Relaxed crystal structures

Tl2HgTe2 (Ibam), relaxed in r2SCAN+rVV10:
{"group": "Ibam", "cell": {"a": 7.258, "b": 13.89, "c": 6.975}, "sites": [["Tl", "8j", 0.1749, 0.3625, 0], ["Hg", "4a", 0, 0, 0.25], ["Te", "8j", 0.2165, 0.1209, 0]]}

Tl4HgTeSe2 (Ibam), relaxed in r2SCAN+rVV10:
{"group": "Ibam", "cell": {"a": 7.769, "b": 8.563, "c": 14.49}, "sites": [["Tl", "16k", 0.1413, 0.3485, 0.1492], ["Hg", "4c", 0, 0, 0], ["Te", "4a", 0, 0, 0.25], ["Se", "8j", 0.2867, 0.1354, 0]]}

Tl4HgSe3 (Ibam), relaxed in r2SCAN+rVV10:
{"group": "Ibam", "cell": {"a": 7.662, "b": 8.414, "c": 14.177}, "sites": [["Tl", "16k", 0.1537, 0.3503, 0.1549], ["Hg", "4c", 0, 0, 0], ["Se", "4a", 0, 0, 0.25], ["Se", "8j", 0.2913, 0.1343, 0]]}

Tl4HgSeS2 (Ibam), relaxed in r2SCAN+rVV10:
{"group": "Ibam", "cell": {"a": 7.514, "b": 8.251, "c": 14.139}, "sites": [["Tl", "16k", 0.1499, 0.3469, 0.1504], ["Hg", "4c", 0, 0, 0], ["Se", "4a", 0, 0, 0.25], ["S", "8j", 0.2814, 0.1306, 0]]}

Tl4HgSeS2 (C2/m), relaxed in r2SCAN+rVV10:
{"group": "C2/m", "cell": {"a": 7.409, "b": 4.328, "c": 15.304, "beta": 105.8}, "sites": [["Tl", "4i", 0.6928, 0, 0.216], ["Tl", "4i", 0.1037, 0, 0.3848], ["Hg", "2a", 0, 0, 0], ["Se", "2d", 0, 0.5, 0.5], ["S", "4i", 0.2899, 0, 0.114]]}

Tl4HgSeS2 (Cc), relaxed in r2SCAN+rVV10:
{"group": "Ia", "cell": {"a": 7.586, "b": 8.413, "c": 13.72, "beta": 90.17}, "sites": [["Tl", "4a", 0.14, 0.0918, 0.158], ["Tl", "4a", 0.8508, 0.4028, 0.1533], ["Tl", "4a", 0.1629, 0.1012, 0.8467], ["Tl", "4a", 0.818, 0.3756, 0.8476], ["Hg", "4a", -0.0075, 0.7531, 0.0288], ["S", "4a", -0.0096, 0.7477, 0.2326], ["S", "4a", 0.2735, 0.8826, 0.0003], ["Se", "4a", 0.6993, 0.6183, -0.0042]]}
